Relaxed surfaces of Sr9I6Bi4Ba3Br6 (P4/mmm)

Miller indices refer to the conventional cell with roughly a = 6.7 Å, c = 26.9 Å. A slab's termination, or an adsorbate's site, needn't be the most stable one. Unless it was free, the lattice is the bulk crystal's, which may come from another functional.

A (001) slab (3 Ba, 4 Bi, 6 Br, 6 I and 9 Sr atoms), relaxed in r2SCAN with the first 14 atoms held:
28
Lattice="6.6907 0 0 0 6.6907 0 0 0 39.2865" pbc="T T F"
Ba 0 0 14.629
Br 3.345 0 14.571
Br 0 3.345 14.571
I 3.345 3.345 17.709
Sr 3.345 0 17.86
Sr 0 3.345 17.86
Bi 0 0 18.018
Sr 0 0 21.306
I 3.345 0 21.306
I 0 3.345 21.306
Bi 0 0 24.594
Sr 3.345 0 24.752
Sr 0 3.345 24.752
I 3.345 3.345 24.903
Ba 0 0 7.944
Br 3.345 0 8.125
Br 0 3.345 8.125
Bi 0 0 11.238
Sr 3.345 0 11.267
Sr 0 3.345 11.267
I 3.345 3.345 11.494
Ba 0 0 28.035
Br 3.345 0 27.995
Br 0 3.345 27.995
Sr 3.345 0 31.162
Sr 0 3.345 31.162
Bi 0 0 31.498
I 3.345 3.345 31.518

A (001) slab (6 Ba, 8 Bi, 12 Br, 12 I and 18 Sr atoms), relaxed in r2SCAN:
56
Lattice="6.6907 0 0 0 13.3815 0 0 0 42.612" pbc="T T F"
Ba 0 13.054 7.866
Br 3.345 0.077 8.03
Br 0 10.063 8.148
Bi 0 6.63 11.144
Sr 3.345 0.014 11.201
Bi 0 0.077 11.152
I 3.345 3.358 11.248
Sr 0 9.949 11.165
Sr 3.345 6.704 11.506
I 3.345 10.061 11.548
Sr 0 3.412 11.626
Br 3.345 0.062 14.541
Ba 0 6.758 14.602
Br 0 10.055 14.596
Ba 0 13.334 14.581
Br 0 3.34 14.707
Br 3.345 6.655 14.669
I 3.345 10.045 17.694
Sr 3.345 0.012 17.823
I 3.345 3.354 17.791
Sr 0 3.356 17.917
Sr 3.345 6.698 17.918
Sr 0 10.042 17.857
Bi 0 0.008 17.983
Bi 0 6.699 18.024
Sr 0 0.007 21.287
I 3.345 0.008 21.267
I 0 3.353 21.328
Sr 0 6.698 21.325
I 3.345 6.699 21.345
I 0 10.043 21.284
Bi 0 0.008 24.588
Bi 0 6.698 24.629
Sr 3.345 0.008 24.694
Sr 0 10.047 24.695
Sr 0 3.351 24.755
Sr 3.345 6.702 24.789
I 3.345 10.045 24.821
I 3.345 3.354 24.918
Br 0 10.031 27.905
Br 3.345 13.345 27.943
Ba 0 0.067 28.01
Br 0 3.364 28.016
Ba 0 6.644 28.031
Br 3.345 6.752 28.071
Sr 0 10.103 30.986
Sr 3.345 0.013 31.106
I 3.345 3.37 31.064
Sr 0 3.259 31.447
Sr 3.345 6.704 31.411
I 3.345 10.049 31.364
Bi 0 6.767 31.46
Bi 0 13.321 31.468
Br 0 3.372 34.464
Br 3.345 6.768 34.582
Ba 0 6.364 34.746

A (100) slab (6 Ba, 8 Bi, 12 Br, 12 I and 18 Sr atoms), relaxed in r2SCAN with the first 28 atoms held:
56
Lattice="6.6907 0 0 0 26.812 0 0 0 25.8361" pbc="T T F"
I 0 0 11.245
Sr 0 3.446 11.245
I 3.345 3.597 11.245
Br 0 6.735 11.245
Sr 0 10.062 11.245
I 3.345 10.08 11.245
Br 0 13.406 11.245
Sr 0 16.75 11.245
I 3.345 16.732 11.245
Br 0 20.077 11.245
I 3.345 23.215 11.245
Sr 0 23.366 11.245
Sr 0 0 14.591
I 3.345 0 14.591
Bi 0 3.288 14.591
Sr 3.345 3.446 14.591
Ba 0 6.677 14.591
Br 3.345 6.735 14.591
Bi 0 10.043 14.591
Sr 3.345 10.062 14.591
Ba 0 13.406 14.591
Br 3.345 13.406 14.591
Sr 3.345 16.75 14.591
Bi 0 16.769 14.591
Ba 0 20.135 14.591
Br 3.345 20.077 14.591
Sr 3.345 23.366 14.591
Bi 0 23.524 14.591
I 3.345 0 7.416
Br 3.345 6.703 7.664
Br 3.345 13.406 7.688
Br 3.345 20.109 7.664
Bi 0 3.277 7.869
Sr 3.345 3.415 7.934
Bi 0 10.035 7.869
Sr 3.345 10.053 7.939
Bi 0 16.777 7.869
Sr 3.345 16.759 7.939
Sr 3.345 23.397 7.934
Bi 0 23.535 7.869
Sr 0 0 7.964
Ba 0 6.662 7.985
Ba 0 13.406 7.999
Ba 0 20.15 7.985
Sr 0 3.491 17.798
Sr 0 10.076 17.792
Sr 0 16.736 17.792
Sr 0 23.321 17.798
Br 0 6.758 17.86
Br 0 13.406 17.862
Br 0 20.054 17.86
I 0 0 17.98
I 3.345 3.535 17.975
I 3.345 10.078 17.978
I 3.345 16.734 17.978
I 3.345 23.277 17.975

A (201) slab (12 Ba, 16 Bi, 24 Br, 24 I and 36 Sr atoms), relaxed in r2SCAN with the first 42 atoms held:
112
Lattice="6.6907 0 0 0 54.0398 0 0 0 28.6668" pbc="T T F"
Br 0 19.508 12.046
Br 3.345 46.528 12.046
Ba 0 46.586 12.053
I 3.345 22.622 12.434
Sr 0 22.772 12.453
Sr 3.345 49.792 12.453
Bi 0 49.949 12.472
I 0 26.192 12.879
Sr 0 53.211 12.879
I 3.345 53.211 12.879
Bi 0 2.434 13.287
Sr 3.345 2.591 13.306
Sr 0 29.611 13.306
I 3.345 29.761 13.325
Ba 0 5.797 13.706
Br 3.345 5.855 13.713
Br 0 32.875 13.713
Bi 0 9.137 14.123
Sr 3.345 9.157 14.125
Sr 0 36.177 14.125
I 3.345 36.194 14.128
Ba 0 12.474 14.539
Br 3.345 12.474 14.539
Br 0 39.494 14.539
Bi 0 15.812 14.956
Sr 3.345 15.792 14.953
Sr 0 42.812 14.953
I 3.345 42.794 14.951
Br 3.345 19.094 15.365
Ba 0 19.152 15.372
Br 0 46.114 15.365
Sr 3.345 22.358 15.772
Bi 0 22.515 15.792
I 3.345 49.228 15.754
Sr 0 49.378 15.772
Sr 0 25.777 16.199
I 3.345 25.777 16.199
I 0 52.797 16.199
Sr 0 2.177 16.626
I 3.345 2.327 16.644
Bi 0 29.04 16.606
Sr 3.345 29.197 16.626
Br 3.345 13.653 7.547
Br 0 41.201 7.639
Ba 0 13.397 8.018
Bi 0 16.644 8.291
Sr 3.345 16.68 8.343
I 3.345 44.134 8.323
Br 3.345 19.968 8.483
Sr 0 44.029 8.455
Ba 0 20.002 8.821
Br 0 47.164 8.822
Bi 0 23.353 9.12
I 3.345 26.659 9.078
I 3.345 50.236 9.099
Sr 3.345 23.256 9.178
Sr 0 50.254 9.279
I 0 53.668 9.493
Sr 0 26.619 9.624
I 3.345 3.122 9.941
Bi 0 29.861 9.956
Sr 3.345 30.038 10.007
Sr 0 2.951 10.131
Br 3.345 33.224 10.126
Br 0 6.222 10.411
Ba 0 33.247 10.421
Ba 0 39.984 10.542
I 3.345 9.626 10.657
Bi 0 36.564 10.843
Sr 3.345 36.728 10.854
Br 3.345 39.887 10.928
Sr 0 9.257 10.967
Br 0 12.664 11.055
Sr 3.345 43.29 11.524
I 3.345 16.146 11.606
Sr 0 16.287 11.659
Bi 0 43.212 11.673
Br 0 5.331 16.929
Ba 0 32.392 16.913
Br 3.345 32.456 17.029
I 3.345 8.959 17.423
Sr 3.345 35.801 17.546
Bi 0 35.741 17.588
Sr 0 9.186 17.687
Ba 0 39.197 17.66
Br 0 12.395 17.763
Br 3.345 38.978 18.012
Sr 0 15.454 18.161
Sr 3.345 42.552 18.228
I 3.345 15.539 18.299
Bi 0 42.448 18.376
Br 0 18.712 18.607
Ba 0 45.836 18.599
Sr 0 21.855 18.946
Br 3.345 45.724 18.904
I 3.345 21.855 19.113
Sr 3.345 49.074 19.065
Bi 0 49.16 19.153
Sr 0 52.45 19.466
I 0 25.251 19.565
Sr 0 28.585 19.771
Sr 3.345 1.768 19.917
Bi 0 1.639 19.964
I 3.345 28.743 19.987
I 3.345 52.34 20.011
Ba 0 5.081 20.15
Br 0 31.713 20.231
Br 3.345 4.939 20.514
Sr 0 34.644 20.577
Sr 3.345 8.119 20.689
Bi 0 8.431 20.838
I 3.345 35.13 20.949

A (101) slab (6 Ba, 8 Bi, 12 Br, 12 I and 18 Sr atoms), relaxed in r2SCAN with the first 28 atoms held:
56
Lattice="6.6907 0 0 0 27.6342 0 0 0 31.1948" pbc="T T F"
Br 0 5.725 12.777
Ba 0 19.536 12.775
Br 3.345 19.479 12.761
Sr 0 8.953 13.582
I 3.345 8.971 13.587
Sr 3.345 22.671 13.557
Bi 0 22.824 13.596
Br 0 12.197 14.392
Sr 0 26.014 14.392
I 3.345 26.014 14.392
Bi 0 1.57 15.188
Sr 3.345 1.724 15.226
Sr 0 15.441 15.201
I 3.345 15.424 15.197
Ba 0 4.858 16.008
Br 3.345 4.915 16.022
Br 0 18.669 16.007
Bi 0 8.124 16.823
Sr 3.345 8.143 16.828
I 3.345 21.714 16.767
Sr 0 21.861 16.803
Ba 0 11.387 17.638
Br 3.345 11.387 17.638
I 0 25.204 17.638
Sr 3.345 14.631 18.447
Sr 0 0.914 18.472
I 3.345 1.06 18.508
Bi 0 14.651 18.452
I 3.345 0.129 7.504
Sr 0 0.197 8.121
Bi 0 3.289 8.602
Sr 3.345 3.359 8.755
Br 3.345 6.584 9.294
Ba 0 6.493 9.637
Bi 0 9.77 10.297
Sr 3.345 9.791 10.385
Br 3.345 13.042 10.95
I 0 26.908 11.123
Ba 0 12.993 11.255
Bi 0 16.279 11.915
Sr 0 2.525 11.974
I 3.345 2.797 12.007
Sr 3.345 16.266 12.021
Br 0 4.139 19.229
Br 3.345 17.799 19.217
Ba 0 17.921 19.156
Sr 0 7.309 19.918
I 3.345 7.327 20.116
Sr 3.345 20.864 20.063
Bi 0 21.217 20.19
Br 0 10.521 20.804
Sr 0 13.651 21.491
I 3.345 13.691 21.706
Br 0 16.74 22.339
Sr 0 19.679 22.971
I 3.345 20.039 23.426

A (100) slab (12 Ba, 16 Bi, 24 Br, 24 I and 36 Sr atoms), relaxed in r2SCAN with the first 24 atoms held:
112
Lattice="6.6907 0 0 0 53.624 0 0 0 29.1815" pbc="T T F"
I 0 0 14.591
Sr 0 3.446 14.591
I 3.345 3.597 14.591
Br 0 6.735 14.591
Sr 0 10.062 14.591
I 3.345 10.08 14.591
Br 0 13.406 14.591
Sr 0 16.75 14.591
I 3.345 16.732 14.591
Br 0 20.077 14.591
I 3.345 23.215 14.591
Sr 0 23.366 14.591
I 0 26.812 14.591
Sr 0 30.258 14.591
I 3.345 30.409 14.591
Br 0 33.547 14.591
Sr 0 36.874 14.591
I 3.345 36.892 14.591
Br 0 40.218 14.591
I 3.345 43.544 14.591
Sr 0 43.562 14.591
Br 0 46.889 14.591
I 3.345 50.027 14.591
Sr 0 50.178 14.591
I 0 0.556 7.575
I 3.345 23.153 7.685
I 3.345 10.172 7.84
I 3.345 16.648 7.825
I 3.345 3.955 7.867
Sr 0 3.713 8.022
Br 0 6.949 7.993
Br 0 13.37 7.997
Br 0 19.734 7.995
Sr 0 22.695 7.991
Sr 0 10.07 8.077
Sr 0 16.499 8.074
Sr 0 53.606 10.784
I 3.345 26.779 10.886
Br 3.345 33.527 11.03
Br 3.345 40.229 11.037
Br 3.345 46.902 11.011
Sr 3.345 23.344 11.149
Bi 0 23.531 11.094
I 3.345 0.018 11.167
Sr 3.345 3.459 11.152
Sr 3.345 10.012 11.192
Sr 3.345 16.666 11.192
Br 3.345 20.097 11.22
Bi 0 30.113 11.161
Bi 0 36.861 11.205
Bi 0 43.594 11.231
Bi 0 3.29 11.283
Ba 0 6.674 11.272
Br 3.345 6.787 11.347
Bi 0 10.041 11.295
Ba 0 13.373 11.295
Br 3.345 13.425 11.296
Bi 0 16.738 11.278
Sr 3.345 30.261 11.301
Ba 0 33.495 11.344
Sr 3.345 36.885 11.289
Ba 0 40.227 11.341
Sr 3.345 43.596 11.28
Ba 0 46.972 11.284
Bi 0 50.33 11.268
Sr 3.345 50.26 11.264
Ba 0 20.078 11.354
Sr 0 26.886 11.386
Sr 0 0.074 17.796
Ba 0 6.683 17.838
Ba 0 13.415 17.84
Br 3.345 33.599 17.835
Ba 0 46.89 17.828
Sr 3.345 3.449 17.88
Sr 3.345 10.073 17.892
Sr 3.345 16.784 17.901
Ba 0 20.16 17.897
Sr 3.345 23.448 17.918
Bi 0 23.518 17.913
Bi 0 30.102 17.899
Ba 0 33.486 17.91
Bi 0 36.853 17.886
Ba 0 40.185 17.886
Br 3.345 40.237 17.886
Bi 0 43.55 17.904
Bi 0 3.301 18.02
Bi 0 10.049 17.977
Bi 0 16.782 17.951
I 3.345 26.83 18.015
Sr 3.345 30.271 18.03
Sr 3.345 36.824 17.99
Sr 3.345 43.478 17.989
Br 3.345 46.909 17.962
Sr 3.345 50.156 18.033
Br 3.345 13.417 18.144
Bi 0 50.343 18.088
Br 3.345 6.715 18.152
Br 3.345 20.09 18.171
I 3.345 53.591 18.295
Sr 0 26.794 18.398
Sr 0 36.882 21.104
Sr 0 43.311 21.108
Sr 0 30.525 21.16
Br 0 33.761 21.188
Br 0 40.182 21.184
Br 0 46.546 21.186
Sr 0 49.507 21.191
I 3.345 30.767 21.314
I 3.345 36.984 21.341
I 3.345 43.46 21.356
I 3.345 49.965 21.497
I 0 27.368 21.606
